Relaxed structures: P4/mmm MnPt(110) on Fm-3m Au(110)

4 cells of MnPt(110) on 5 of Au(110), with [1-10] along [001]; the film is strained by +2.9% and −0.4% in the plane and −1.4% along its normal. The learned potential PET-MAD placed the film on the substrate, for up to three pairs of terminations. DFT then relaxed up to 6 Å on each side of the interface, with the rest of the substrate held and the rest of the film rigid, and the same atoms of each slab alone.

The interface (40 Au, 24 Mn and 24 Pt atoms), relaxed in r2SCAN+rVV10:
88
Lattice="0 4.1116 0 -14.5368 0 0 0 0 35.84" pbc="T T F"
Au -13.077 2.052 6.869
Au -10.17 2.052 6.869
Au -7.262 2.052 6.869
Au -4.355 2.052 6.869
Au -1.448 2.052 6.869
Au -14.532 4.108 8.128
Au -11.625 4.108 8.128
Au -8.718 4.108 8.128
Au -5.81 4.108 8.128
Au -2.903 4.108 8.128
Au -13.079 2.054 9.712
Au -10.172 2.054 9.712
Au -7.264 2.054 9.712
Au -4.357 2.054 9.712
Au -1.45 2.054 9.712
Au -14.535 0.001 11.126
Au -11.628 0.001 11.126
Au -8.721 0.001 11.126
Au -5.813 0.001 11.126
Au -2.906 0.001 11.126
Au -13.088 2.058 12.55
Au -10.127 2.06 12.582
Au -4.412 2.059 12.58
Au -1.449 2.058 12.554
Au -7.271 2.061 12.673
Au -11.458 0.006 14.006
Au -3.086 0.005 14.005
Au -8.63 0.007 14.12
Au -5.913 0.007 14.114
Au -0.006 0.004 14.139
Au -12.778 2.062 15.273
Au -1.775 2.062 15.278
Au -9.941 2.063 15.496
Au -4.614 2.063 15.493
Au -7.271 2.063 16.83
Au -12.482 0.006 17.124
Au -9.25 0.007 17.119
Au -5.291 0.007 17.122
Au -2.059 0.006 17.128
Au -0.003 2.062 17.263
Mn -7.271 0.005 18.984
Mn -0.001 0.006 19.061
Pt -9.102 2.062 19.091
Pt -5.439 2.062 19.092
Mn -10.869 0.006 19.176
Mn -3.673 0.006 19.178
Pt -12.6 2.062 19.153
Pt -1.941 2.062 19.155
Mn -7.271 2.063 21.027
Mn -0.002 2.062 21.033
Pt -12.729 0.006 21.094
Pt -9.042 0.007 21.085
Pt -5.5 0.007 21.085
Pt -1.812 0.006 21.095
Mn -10.864 2.062 21.081
Mn -3.677 2.062 21.082
Mn -10.895 0.007 23.05
Mn -7.271 0.007 23.068
Mn -3.646 0.007 23.05
Mn -0.002 0.007 23.054
Pt -12.72 2.062 23.057
Pt -9.075 2.062 23.064
Pt -5.466 2.062 23.065
Pt -1.821 2.062 23.057
Pt -12.722 0.006 25.038
Pt -9.088 0.006 25.038
Pt -5.453 0.006 25.038
Pt -1.819 0.006 25.038
Mn -10.905 2.062 25.038
Mn -7.27 2.062 25.038
Mn -3.636 2.062 25.038
Mn -0.002 2.062 25.038
Mn -10.905 0.006 27.008
Mn -7.27 0.006 27.008
Mn -3.636 0.006 27.008
Mn -0.002 0.006 27.008
Pt -12.722 2.062 27.008
Pt -9.088 2.062 27.008
Pt -5.453 2.062 27.008
Pt -1.819 2.062 27.008
Pt -12.722 0.006 28.979
Pt -9.088 0.006 28.979
Pt -5.453 0.006 28.979
Pt -1.819 0.006 28.979
Mn -10.905 2.062 28.979
Mn -7.27 2.062 28.979
Mn -3.636 2.062 28.979
Mn -0.002 2.062 28.979

The strained slab of P4/mmm MnPt(110) alone (24 Mn and 24 Pt atoms), relaxed in r2SCAN+rVV10:
48
Lattice="0 4.1116 0 -14.5368 0 0 0 0 23.04" pbc="T T F"
Mn -10.904 0.002 6.49
Mn -7.27 0.002 6.49
Mn -3.636 0.002 6.49
Mn -0.002 0.002 6.49
Pt -12.72 2.062 6.669
Pt -9.086 2.062 6.669
Pt -5.452 2.062 6.669
Pt -1.818 2.062 6.669
Pt -12.721 0.008 8.54
Pt -9.087 0.008 8.54
Pt -5.453 0.008 8.54
Pt -1.818 0.008 8.54
Mn -10.903 2.065 8.525
Mn -7.269 2.065 8.525
Mn -3.635 2.065 8.525
Mn -0.001 2.065 8.525
Mn -10.904 0.007 10.519
Mn -7.27 0.007 10.519
Mn -3.635 0.007 10.519
Mn -0.001 0.007 10.519
Pt -12.721 2.062 10.523
Pt -9.087 2.062 10.523
Pt -5.452 2.062 10.523
Pt -1.818 2.062 10.523
Pt -12.721 0.007 12.505
Pt -9.087 0.007 12.505
Pt -5.452 0.007 12.505
Pt -1.818 0.007 12.505
Mn -10.904 2.062 12.505
Mn -7.269 2.062 12.505
Mn -3.635 2.062 12.505
Mn -0.001 2.062 12.505
Mn -10.904 0.007 14.476
Mn -7.269 0.007 14.476
Mn -3.635 0.007 14.476
Mn -0.001 0.007 14.476
Pt -12.721 2.062 14.476
Pt -9.087 2.062 14.476
Pt -5.452 2.062 14.476
Pt -1.818 2.062 14.476
Pt -12.721 0.007 16.446
Pt -9.087 0.007 16.446
Pt -5.452 0.007 16.446
Pt -1.818 0.007 16.446
Mn -10.904 2.062 16.446
Mn -7.269 2.062 16.446
Mn -3.635 2.062 16.446
Mn -0.001 2.062 16.446
